Relaxed crystal structures

LiMg7GeV15O32 (P1), relaxed in r2SCAN+U:
{"group": "P1", "cell": {"a": 8.402, "b": 8.433, "c": 8.402, "alpha": 89.95, "beta": 89.85, "gamma": 89.93}, "sites": [["Ge", "1a", 0.0002, -0.0021, 0.0007], ["Li", "1a", 0.1242, 0.6282, 0.1239], ["Mg", "1a", 0.1238, 0.1268, 0.6277], ["Mg", "1a", 0.6255, 0.626, 0.6253], ["Mg", "1a", 0.6262, 0.1236, 0.1253], ["Mg", "1a", 0.3729, 0.3766, 0.373], ["Mg", "1a", 0.8764, 0.8723, 0.3699], ["Mg", "1a", 0.8751, 0.3736, 0.8781], ["Mg", "1a", 0.3692, 0.8739, 0.8751], ["V", "1a", 0.4979, 0.5009, -0.0017], ["V", "1a", 0.501, -0.0008, 0.5007], ["V", "1a", 0, 0.5004, 0.5], ["V", "1a", 0.2506, 0.2529, -0.0002], ["V", "1a", 0.7487, 0.7519, 0.0004], ["V", "1a", 0.7494, 0.2502, 0.501], ["V", "1a", 0.2501, 0.7496, 0.495], ["V", "1a", 0.2492, -0.0044, 0.2526], ["V", "1a", 0.7545, 0.4978, 0.2507], ["V", "1a", 0.7499, 0.0005, 0.7482], ["V", "1a", 0.2479, 0.4996, 0.7535], ["V", "1a", -0.0012, 0.2552, 0.2492], ["V", "1a", 0.5004, 0.7487, 0.2481], ["V", "1a", 0.5005, 0.2515, 0.7494], ["V", "1a", 0.0006, 0.7466, 0.7521], ["O", "1a", 0.2553, 0.2636, 0.7617], ["O", "1a", 0.7613, 0.7627, 0.76], ["O", "1a", 0.7615, 0.2533, 0.2629], ["O", "1a", 0.2611, 0.7633, 0.2608], ["O", "1a", 0.2382, 0.2375, 0.2386], ["O", "1a", 0.74, 0.7411, 0.2356], ["O", "1a", 0.7454, 0.2362, 0.7394], ["O", "1a", 0.238, 0.7388, 0.7372], ["O", "1a", 0.0029, 0.0117, 0.2279], ["O", "1a", 0.5108, 0.5107, 0.2381], ["O", "1a", 0.5035, 0.0128, 0.7394], ["O", "1a", 0.0033, 0.5134, 0.7448], ["O", "1a", 0.997, 0.989, 0.7713], ["O", "1a", 0.4964, 0.4871, 0.7617], ["O", "1a", 0.4952, 0.9868, 0.2625], ["O", "1a", 0.9885, 0.485, 0.2546], ["O", "1a", 0.9867, 0.7758, 0.9953], ["O", "1a", 0.487, 0.2524, 0.9887], ["O", "1a", 0.4868, 0.7572, 0.4926], ["O", "1a", 0.9879, 0.2621, 0.4949], ["O", "1a", 0.0102, 0.2259, 0.0024], ["O", "1a", 0.5126, 0.7457, 0.0047], ["O", "1a", 0.5121, 0.245, 0.5105], ["O", "1a", 0.0119, 0.7387, 0.5052], ["O", "1a", 0.2276, 0.005, 0.0116], ["O", "1a", 0.7381, 0.5063, 0.0128], ["O", "1a", 0.7406, 0.0035, 0.5121], ["O", "1a", 0.2383, 0.5053, 0.5134], ["O", "1a", 0.7715, 0.9988, 0.9883], ["O", "1a", 0.2639, 0.4944, 0.9883], ["O", "1a", 0.2599, 0.9962, 0.4887], ["O", "1a", 0.7601, 0.4946, 0.4877]]}

LiMg7V15AsO32 (P1), relaxed in r2SCAN+U:
{"group": "P1", "cell": {"a": 8.372, "b": 8.45, "c": 8.425, "alpha": 89.81, "beta": 89.79, "gamma": 89.84}, "sites": [["As", "1a", -0.0012, 0.9986, 0.0013], ["Li", "1a", 0.1281, 0.6272, 0.1251], ["Mg", "1a", 0.1266, 0.1285, 0.6265], ["Mg", "1a", 0.6258, 0.6222, 0.625], ["Mg", "1a", 0.6279, 0.1245, 0.129], ["Mg", "1a", 0.3732, 0.3757, 0.3728], ["Mg", "1a", 0.8757, 0.8709, 0.3685], ["Mg", "1a", 0.8736, 0.3749, 0.8745], ["Mg", "1a", 0.3696, 0.8713, 0.8732], ["V", "1a", 0.4961, 0.5002, -0.0008], ["V", "1a", 0.5059, -0.0013, 0.5029], ["V", "1a", 0.0006, 0.5013, 0.4996], ["V", "1a", 0.2556, 0.2506, -0.0021], ["V", "1a", 0.7457, 0.7503, 0.0004], ["V", "1a", 0.7493, 0.2501, 0.5023], ["V", "1a", 0.2517, 0.7494, 0.4956], ["V", "1a", 0.2505, 0.9967, 0.2548], ["V", "1a", 0.7545, 0.4992, 0.2484], ["V", "1a", 0.7499, -0.0034, 0.7448], ["V", "1a", 0.2491, 0.5018, 0.7531], ["V", "1a", -0.0014, 0.2591, 0.2494], ["V", "1a", 0.4992, 0.7491, 0.2504], ["V", "1a", 0.5014, 0.2497, 0.7497], ["V", "1a", -0.004, 0.7498, 0.7491], ["O", "1a", 0.2575, 0.2622, 0.763], ["O", "1a", 0.7583, 0.7518, 0.7655], ["O", "1a", 0.763, 0.2562, 0.2624], ["O", "1a", 0.2613, 0.7642, 0.2606], ["O", "1a", 0.2386, 0.2364, 0.2361], ["O", "1a", 0.7393, 0.7415, 0.2356], ["O", "1a", 0.7411, 0.2424, 0.7378], ["O", "1a", 0.2381, 0.7391, 0.7361], ["O", "1a", 0.003, 0.0116, 0.2224], ["O", "1a", 0.5097, 0.5121, 0.2393], ["O", "1a", 0.5017, 0.013, 0.7411], ["O", "1a", 0.0062, 0.514, 0.7445], ["O", "1a", 0.9999, 0.9936, 0.7782], ["O", "1a", 0.4953, 0.4859, 0.7619], ["O", "1a", 0.4944, 0.9874, 0.2617], ["O", "1a", 0.9908, 0.4867, 0.2537], ["O", "1a", 0.9887, 0.7824, 0.9965], ["O", "1a", 0.4889, 0.2535, 0.9932], ["O", "1a", 0.4882, 0.7556, 0.4938], ["O", "1a", 0.9905, 0.2628, 0.4938], ["O", "1a", 0.0097, 0.2219, 0.0017], ["O", "1a", 0.5107, 0.7447, 0.0064], ["O", "1a", 0.512, 0.2446, 0.5088], ["O", "1a", 0.0115, 0.7397, 0.5042], ["O", "1a", 0.223, 0.0029, 0.0103], ["O", "1a", 0.738, 0.5049, 0.0123], ["O", "1a", 0.7434, 0.0071, 0.5012], ["O", "1a", 0.2391, 0.5051, 0.5132], ["O", "1a", 0.778, 0.9985, 0.9948], ["O", "1a", 0.262, 0.4929, 0.9879], ["O", "1a", 0.2598, 0.996, 0.4876], ["O", "1a", 0.7616, 0.495, 0.4851]]}

Mg7GeV15O31(OH) (P1), relaxed in r2SCAN+U:
{"group": "P1", "cell": {"a": 8.421, "b": 8.434, "c": 8.409, "alpha": 90.24, "beta": 89.75, "gamma": 89.71}, "sites": [["Ge", "1a", -0.0007, 0.9985, -0.002], ["H", "1a", 0.1901, 0.564, 0.0556], ["Mg", "1a", 0.1253, 0.1277, 0.628], ["Mg", "1a", 0.6234, 0.625, 0.6265], ["Mg", "1a", 0.6261, 0.1244, 0.124], ["Mg", "1a", 0.3742, 0.3736, 0.3689], ["Mg", "1a", 0.8775, 0.8719, 0.3678], ["Mg", "1a", 0.8782, 0.3741, 0.8763], ["Mg", "1a", 0.3685, 0.8716, 0.874], ["V", "1a", 0.5027, 0.5038, 1.0032], ["V", "1a", 0.4984, 1.0015, 0.5016], ["V", "1a", -0.0002, 0.5, 0.4975], ["V", "1a", 0.2485, 0.2475, 1.0033], ["V", "1a", 0.7531, 0.7489, 0.0004], ["V", "1a", 0.7489, 0.2482, 0.5012], ["V", "1a", 0.2503, 0.7509, 0.4931], ["V", "1a", 0.2499, 0.9922, 0.252], ["V", "1a", 0.7561, 0.4955, 0.2511], ["V", "1a", 0.7498, 0.0036, 0.7468], ["V", "1a", 0.2487, 0.5011, 0.7414], ["V", "1a", 0.9965, 0.251, 0.2519], ["V", "1a", 0.4995, 0.751, 0.2497], ["V", "1a", 0.4972, 0.2503, 0.7518], ["V", "1a", -0.0017, 0.7524, 0.7492], ["O", "1a", 0.2596, 0.2592, 0.7663], ["O", "1a", 0.759, 0.7638, 0.7578], ["O", "1a", 0.7622, 0.2521, 0.2593], ["O", "1a", 0.2674, 0.7617, 0.262], ["O", "1a", 0.2367, 0.2348, 0.239], ["O", "1a", 0.7384, 0.7413, 0.236], ["O", "1a", 0.7345, 0.2398, 0.7474], ["O", "1a", 0.2347, 0.742, 0.7341], ["O", "1a", 0.0034, 0.0086, 0.2247], ["O", "1a", 0.512, 0.5118, 0.2389], ["O", "1a", 0.5022, 0.013, 0.7404], ["O", "1a", 0.0117, 0.5085, 0.7386], ["O", "1a", 0.9949, 0.9975, 0.7705], ["O", "1a", 0.4895, 0.4893, 0.7642], ["O", "1a", 0.4964, 0.9879, 0.2622], ["O", "1a", 0.9873, 0.4806, 0.2661], ["O", "1a", 0.9851, 0.7776, 0.9816], ["O", "1a", 0.4853, 0.2636, 0.998], ["O", "1a", 0.4883, 0.7644, 0.4971], ["O", "1a", 0.9859, 0.2611, 0.4986], ["O", "1a", 0.0105, 0.2264, 0.0042], ["O", "1a", 0.5131, 0.7402, 0.0026], ["O", "1a", 0.5109, 0.2391, 0.5054], ["O", "1a", 0.0101, 0.7387, 0.5077], ["O", "1a", 0.2279, 0.0036, 0.0101], ["O", "1a", 0.746, 0.5074, 0.0144], ["O", "1a", 0.747, 0.0096, 0.512], ["O", "1a", 0.2454, 0.5057, 0.5102], ["O", "1a", 0.77, 0.9976, 0.9875], ["O", "1a", 0.2543, 0.495, 0.988], ["O", "1a", 0.2545, 0.9961, 0.4861], ["O", "1a", 0.7532, 0.4866, 0.4903]]}

Mg8V15AsO31N (P1), relaxed in r2SCAN+U:
{"group": "P1", "cell": {"a": 8.408, "b": 16.86, "c": 8.454, "alpha": 90.31, "beta": 90.28, "gamma": 89.87}, "sites": [["Mg", "1a", 0.1219, 0.1395, 0.1269], ["Mg", "1a", 0.1219, 0.6394, 0.1275], ["Mg", "1a", 0.1237, 0.8899, 0.6273], ["Mg", "1a", 0.1252, 0.389, 0.6265], ["Mg", "1a", 0.3778, 0.2676, 0.8708], ["Mg", "1a", 0.3775, 0.768, 0.8711], ["Mg", "1a", 0.379, 0.0166, 0.3713], ["Mg", "1a", 0.3788, 0.517, 0.3717], ["Mg", "1a", 0.6207, 0.3914, 0.1235], ["Mg", "1a", 0.6207, 0.8908, 0.1244], ["Mg", "1a", 0.6274, 0.1408, 0.6235], ["Mg", "1a", 0.6284, 0.6413, 0.6223], ["Mg", "1a", 0.8757, 0.0168, 0.8751], ["Mg", "1a", 0.8763, 0.767, 0.375], ["Mg", "1a", 0.8765, 0.517, 0.874], ["Mg", "1a", 0.8776, 0.2666, 0.3749], ["V", "1a", 0.0001, 0.704, 0.7482], ["V", "1a", 0.0012, 0.0784, 0.5037], ["V", "1a", 0.0017, 0.5786, 0.5034], ["V", "1a", 0.2491, 0.7044, 0.5007], ["V", "1a", 0.2515, 0.2023, 0.5004], ["V", "1a", 0.2518, 0.0796, 0.7503], ["V", "1a", 0.252, 0.8271, 0.2508], ["V", "1a", 0.2531, 0.3271, 0.2477], ["V", "1a", 0.2532, 0.5794, 0.7501], ["V", "1a", 0.4979, 0.0797, 0.995], ["V", "1a", 0.4979, 0.5801, 0.9944], ["V", "1a", 0.5005, 0.2037, 0.2497], ["V", "1a", 0.5003, 0.3289, 0.4994], ["V", "1a", 0.4997, 0.8291, 0.5005], ["V", "1a", 0.5018, 0.4543, 0.7472], ["V", "1a", 0.502, 0.7036, 0.2491], ["V", "1a", 0.5019, 0.954, 0.7487], ["V", "1a", 0.7481, 0.0784, 0.2492], ["V", "1a", 0.7485, 0.5781, 0.2489], ["V", "1a", 0.7499, 0.2037, 0.0002], ["V", "1a", 0.7513, 0.329, 0.7494], ["V", "1a", 0.7507, 0.7036, 0.9998], ["V", "1a", 0.7512, 0.8287, 0.7485], ["V", "1a", 0.7517, 0.4541, 0.4994], ["V", "1a", 0.7516, 0.9538, 0.4988], ["V", "1a", 0.9993, 0.3298, 0.9981], ["V", "1a", 0.9989, 0.4538, 0.2469], ["V", "1a", 0.9992, 0.8298, 0.9982], ["V", "1a", 0.9986, 0.9539, 0.247], ["V", "1a", 0.9997, 0.2038, 0.7505], ["As", "1a", 0.2437, 0.4521, 0.9982], ["As", "1a", 0.2443, 0.9519, 0.0001], ["O", "1a", 0.0048, 0.0849, 0.7389], ["O", "1a", 0.0067, 0.5849, 0.7384], ["O", "1a", 0.0099, 0.7001, 0.5081], ["O", "1a", 0.0134, 0.8337, 0.2391], ["O", "1a", 0.0142, 0.3339, 0.2391], ["O", "1a", 0.0158, 0.2009, 0.5083], ["O", "1a", 0.2365, 0.2016, 0.7432], ["O", "1a", 0.2392, 0.7021, 0.7379], ["O", "1a", 0.2405, 0.0836, 0.5031], ["O", "1a", 0.2407, 0.5841, 0.5039], ["O", "1a", 0.2492, 0.3405, 0.004], ["O", "1a", 0.249, 0.84, 0.0062], ["O", "1a", 0.2502, 0.9478, 0.2266], ["O", "1a", 0.2509, 0.4479, 0.2258], ["O", "1a", 0.2565, 0.8236, 0.4909], ["O", "1a", 0.2578, 0.0653, 0.9974], ["O", "1a", 0.2584, 0.4552, 0.7748], ["O", "1a", 0.2576, 0.5657, 0.9968], ["O", "1a", 0.2606, 0.21, 0.2534], ["O", "1a", 0.2611, 0.7087, 0.258], ["O", "1a", 0.2609, 0.9545, 0.7755], ["O", "1a", 0.2619, 0.3224, 0.4908], ["O", "1a", 0.4699, 0.4562, 0.9906], ["O", "1a", 0.4696, 0.956, 0.9937], ["O", "1a", 0.489, 0.8256, 0.2634], ["O", "1a", 0.4899, 0.3259, 0.2629], ["O", "1a", 0.4906, 0.2066, 0.487], ["O", "1a", 0.4951, 0.7101, 0.4872], ["O", "1a", 0.4974, 0.0713, 0.7572], ["O", "1a", 0.4985, 0.5718, 0.7561], ["O", "1a", 0.5062, 0.3355, 0.7345], ["O", "1a", 0.506, 0.8352, 0.7349], ["O", "1a", 0.5094, 0.7025, 0.0116], ["O", "1a", 0.5097, 0.2022, 0.0116], ["O", "1a", 0.5113, 0.0824, 0.2354], ["O", "1a", 0.5122, 0.4503, 0.5081], ["O", "1a", 0.5118, 0.5825, 0.2355], ["O", "1a", 0.5121, 0.9486, 0.5053], ["O", "1a", 0.737, 0.9476, 0.7464], ["O", "1a", 0.738, 0.0855, 0.0049], ["O", "1a", 0.7385, 0.1978, 0.2453], ["O", "1a", 0.7387, 0.5855, 0.0046], ["O", "1a", 0.7392, 0.6977, 0.2443], ["O", "1a", 0.7401, 0.4472, 0.7454], ["O", "1a", 0.7413, 0.3341, 0.5105], ["O", "1a", 0.7463, 0.8353, 0.5122], ["O", "1a", 0.753, 0.3235, 0.9869], ["O", "1a", 0.7533, 0.8233, 0.9872], ["O", "1a", 0.755, 0.4597, 0.255], ["O", "1a", 0.755, 0.9598, 0.2548], ["O", "1a", 0.761, 0.2103, 0.755], ["O", "1a", 0.7623, 0.0719, 0.4935], ["O", "1a", 0.762, 0.7103, 0.7551], ["O", "1a", 0.7627, 0.5717, 0.4934], ["O", "1a", 0.9873, 0.2091, 0.9969], ["O", "1a", 0.9882, 0.0728, 0.2626], ["O", "1a", 0.9887, 0.5726, 0.2626], ["O", "1a", 0.989, 0.7089, 0.995], ["O", "1a", 0.9912, 0.4549, 0.4878], ["O", "1a", 0.991, 0.9558, 0.4884], ["O", "1a", 0.9942, 0.323, 0.7636], ["O", "1a", 0.9942, 0.8234, 0.7642], ["N", "1a", 0.0246, 0.4482, 0.0114], ["N", "1a", 0.025, 0.9481, 0.0115]]}

LiMg7V15PO32 (P1), relaxed in r2SCAN+U:
{"group": "P1", "cell": {"a": 8.344, "b": 8.362, "c": 8.456, "alpha": 89.93, "beta": 89.87, "gamma": 89.83}, "sites": [["P", "1a", 0.997, 1.0022, 0.0018], ["Li", "1a", 0.1263, 0.6298, 0.1258], ["Mg", "1a", 0.1249, 0.1255, 0.6293], ["Mg", "1a", 0.6241, 0.6251, 0.6251], ["Mg", "1a", 0.6299, 0.1249, 0.1253], ["Mg", "1a", 0.3729, 0.3727, 0.3713], ["Mg", "1a", 0.8771, 0.8736, 0.3648], ["Mg", "1a", 0.8758, 0.3731, 0.8742], ["Mg", "1a", 0.369, 0.8751, 0.8758], ["V", "1a", 0.4993, 0.4993, -0.0002], ["V", "1a", 0.504, 0.9998, 0.4982], ["V", "1a", -0.0001, 0.501, 0.4989], ["V", "1a", 0.249, 0.2546, 0.9976], ["V", "1a", 0.7511, 0.7531, -0.0002], ["V", "1a", 0.75, 0.2483, 0.5003], ["V", "1a", 0.2494, 0.7496, 0.5001], ["V", "1a", 0.2487, 0.9951, 0.2509], ["V", "1a", 0.7523, 0.4998, 0.2489], ["V", "1a", 0.7546, 0.9973, 0.7492], ["V", "1a", 0.2497, 0.4999, 0.7493], ["V", "1a", 0.9978, 0.2562, 0.247], ["V", "1a", 0.4981, 0.7486, 0.2492], ["V", "1a", 0.5017, 0.2481, 0.7506], ["V", "1a", 0.9976, 0.7566, 0.7514], ["O", "1a", 0.2607, 0.2527, 0.7654], ["O", "1a", 0.7564, 0.754, 0.7672], ["O", "1a", 0.7616, 0.2545, 0.2635], ["O", "1a", 0.2611, 0.7625, 0.2609], ["O", "1a", 0.2373, 0.2354, 0.2344], ["O", "1a", 0.7386, 0.7443, 0.2341], ["O", "1a", 0.7415, 0.2443, 0.7353], ["O", "1a", 0.2405, 0.7452, 0.7349], ["O", "1a", 0.0002, 0.009, 0.2081], ["O", "1a", 0.5113, 0.5109, 0.2437], ["O", "1a", 0.5084, 0.011, 0.7453], ["O", "1a", 0.0123, 0.5128, 0.7459], ["O", "1a", 1.0005, 1.0014, 0.7941], ["O", "1a", 0.4881, 0.487, 0.7551], ["O", "1a", 0.4933, 0.9872, 0.253], ["O", "1a", 0.9895, 0.4871, 0.2539], ["O", "1a", 0.9926, 0.7988, 0.9984], ["O", "1a", 0.4945, 0.2602, 0.9934], ["O", "1a", 0.4875, 0.7618, 0.4937], ["O", "1a", 0.9913, 0.2597, 0.4921], ["O", "1a", 0.0013, 0.211, 0.0022], ["O", "1a", 0.5116, 0.7399, 0.0047], ["O", "1a", 0.5098, 0.2372, 0.505], ["O", "1a", 0.0104, 0.7414, 0.5041], ["O", "1a", 0.2093, 0.0066, 0.0081], ["O", "1a", 0.7414, 0.5059, 0.0124], ["O", "1a", 0.7432, 0.0044, 0.5045], ["O", "1a", 0.2389, 0.503, 0.5123], ["O", "1a", 0.7908, 1.0019, 0.997], ["O", "1a", 0.2609, 0.4873, 0.9889], ["O", "1a", 0.2574, 0.997, 0.4845], ["O", "1a", 0.7608, 0.4945, 0.4862]]}

NaMg7GeV15O32 (P1), relaxed in r2SCAN+U:
{"group": "P1", "cell": {"a": 8.487, "b": 8.477, "c": 8.38, "alpha": 90.03, "beta": 89.86, "gamma": 89.97}, "sites": [["Ge", "1a", 0.9964, 0.0032, -0.0032], ["Na", "1a", 0.1233, 0.6263, 0.1215], ["Mg", "1a", 0.1244, 0.1263, 0.627], ["Mg", "1a", 0.6249, 0.6257, 0.6248], ["Mg", "1a", 0.6274, 0.1257, 0.1257], ["Mg", "1a", 0.3727, 0.3757, 0.3732], ["Mg", "1a", 0.8763, 0.8736, 0.3714], ["Mg", "1a", 0.875, 0.3723, 0.8748], ["Mg", "1a", 0.3713, 0.8746, 0.8759], ["V", "1a", 0.5053, 0.4967, 0.9982], ["V", "1a", 0.5014, 1.0003, 0.5002], ["V", "1a", -0.0007, 0.4974, 0.5027], ["V", "1a", 0.2516, 0.2505, 0.996], ["V", "1a", 0.746, 0.7529, -0.0005], ["V", "1a", 0.7493, 0.2499, 0.5023], ["V", "1a", 0.2506, 0.7528, 0.5002], ["V", "1a", 0.2501, 0.9995, 0.2537], ["V", "1a", 0.7494, 0.4989, 0.2513], ["V", "1a", 0.7478, 0, 0.7471], ["V", "1a", 0.2517, 0.4989, 0.7485], ["V", "1a", 0.9979, 0.2498, 0.2524], ["V", "1a", 0.5019, 0.7518, 0.2511], ["V", "1a", 0.5015, 0.2505, 0.7497], ["V", "1a", -0.0016, 0.7493, 0.7467], ["O", "1a", 0.2579, 0.2608, 0.7586], ["O", "1a", 0.7542, 0.7648, 0.7601], ["O", "1a", 0.7598, 0.2587, 0.263], ["O", "1a", 0.2649, 0.7739, 0.2692], ["O", "1a", 0.2359, 0.2395, 0.2376], ["O", "1a", 0.7452, 0.7372, 0.2372], ["O", "1a", 0.7441, 0.2356, 0.7394], ["O", "1a", 0.2429, 0.7357, 0.7408], ["O", "1a", 0.0025, 0.0101, 0.2262], ["O", "1a", 0.5069, 0.513, 0.2386], ["O", "1a", 0.504, 0.0126, 0.7395], ["O", "1a", 0.0061, 0.516, 0.7454], ["O", "1a", 0.9941, 0.9926, 0.7679], ["O", "1a", 0.4967, 0.4858, 0.7589], ["O", "1a", 0.4953, 0.989, 0.2607], ["O", "1a", 0.9834, 0.4778, 0.2708], ["O", "1a", 0.9787, 0.7832, 0.9843], ["O", "1a", 0.4931, 0.2525, 0.9876], ["O", "1a", 0.4879, 0.7572, 0.4911], ["O", "1a", 0.9845, 0.2542, 0.4969], ["O", "1a", 0.0065, 0.2268, 0.0031], ["O", "1a", 0.5113, 0.7448, 0.0101], ["O", "1a", 0.5129, 0.2447, 0.5091], ["O", "1a", 0.014, 0.748, 0.511], ["O", "1a", 0.2252, 0.0078, 0.0092], ["O", "1a", 0.741, 0.5066, 0.0103], ["O", "1a", 0.7377, 0.0038, 0.5101], ["O", "1a", 0.2353, 0.5064, 0.5097], ["O", "1a", 0.7694, 0.9999, 0.9881], ["O", "1a", 0.274, 0.4789, 0.9809], ["O", "1a", 0.2639, 0.9998, 0.4901], ["O", "1a", 0.7622, 0.4937, 0.4923]]}

Mg8V15O29(BO3) (P1), relaxed in r2SCAN+U:
{"group": "P1", "cell": {"a": 8.464, "b": 8.439, "c": 8.378, "alpha": 90.34, "beta": 90.33, "gamma": 89.71}, "sites": [["B", "1a", 0.0639, 0.0669, 0.9281], ["Mg", "1a", 0.123, 0.6226, 0.1284], ["Mg", "1a", 0.1279, 0.1278, 0.6154], ["Mg", "1a", 0.6252, 0.627, 0.6255], ["Mg", "1a", 0.6247, 0.121, 0.1282], ["Mg", "1a", 0.3751, 0.3753, 0.3718], ["Mg", "1a", 0.8744, 0.8729, 0.3815], ["Mg", "1a", 0.875, 0.3746, 0.8744], ["Mg", "1a", 0.3747, 0.8745, 0.8756], ["V", "1a", 0.5035, 0.4995, 0.0006], ["V", "1a", 0.5017, -0.001, 0.5003], ["V", "1a", 0.0002, 0.5019, 0.4993], ["V", "1a", 0.2593, 0.2608, 0.0006], ["V", "1a", 0.7571, 0.7564, 0.0022], ["V", "1a", 0.7484, 0.2521, 0.5009], ["V", "1a", 0.2491, 0.7469, 0.4998], ["V", "1a", 0.2389, -0.0052, 0.2504], ["V", "1a", 0.75, 0.5029, 0.2508], ["V", "1a", 0.7478, 0.0023, 0.7597], ["V", "1a", 0.2494, 0.5004, 0.7493], ["V", "1a", -0.0039, 0.2393, 0.2518], ["V", "1a", 0.4991, 0.7506, 0.2492], ["V", "1a", 0.5012, 0.2504, 0.7503], ["V", "1a", 0.002, 0.7475, 0.7632], ["O", "1a", 0.2572, 0.2618, 0.7608], ["O", "1a", 0.766, 0.7655, 0.752], ["O", "1a", 0.7598, 0.2604, 0.2596], ["O", "1a", 0.255, 0.7633, 0.2545], ["O", "1a", 0.2394, 0.2384, 0.2343], ["O", "1a", 0.7422, 0.7379, 0.2467], ["O", "1a", 0.7434, 0.2387, 0.7398], ["O", "1a", 0.2379, 0.7355, 0.7483], ["O", "1a", 0.016, 0.0164, 0.2736], ["O", "1a", 0.5059, 0.5125, 0.2384], ["O", "1a", 0.5036, 0.0132, 0.7396], ["O", "1a", 0.0123, 0.5034, 0.7388], ["O", "1a", 0.0049, 0.0059, 0.7867], ["O", "1a", 0.4895, 0.4896, 0.7598], ["O", "1a", 0.4831, 0.9904, 0.2596], ["O", "1a", 0.995, 0.4812, 0.26], ["O", "1a", 0.9824, 0.7362, 0.9886], ["O", "1a", 0.4952, 0.2562, 0.989], ["O", "1a", 0.4855, 0.7553, 0.4896], ["O", "1a", 0.9856, 0.2634, 0.4944], ["O", "1a", 0.0107, 0.2115, 0.992], ["O", "1a", 0.5112, 0.7421, 0.0111], ["O", "1a", 0.5118, 0.2443, 0.51], ["O", "1a", 0.0139, 0.7415, 0.5157], ["O", "1a", 0.2106, 0.0156, 0.9891], ["O", "1a", 0.7378, 0.5081, 0.0099], ["O", "1a", 0.7365, 0.0075, 0.514], ["O", "1a", 0.2424, 0.5106, 0.5066], ["O", "1a", 0.739, 0.983, 0.9865], ["O", "1a", 0.2646, 0.4906, 0.9958], ["O", "1a", 0.2644, 0.9859, 0.495], ["O", "1a", 0.7592, 0.495, 0.4883]]}
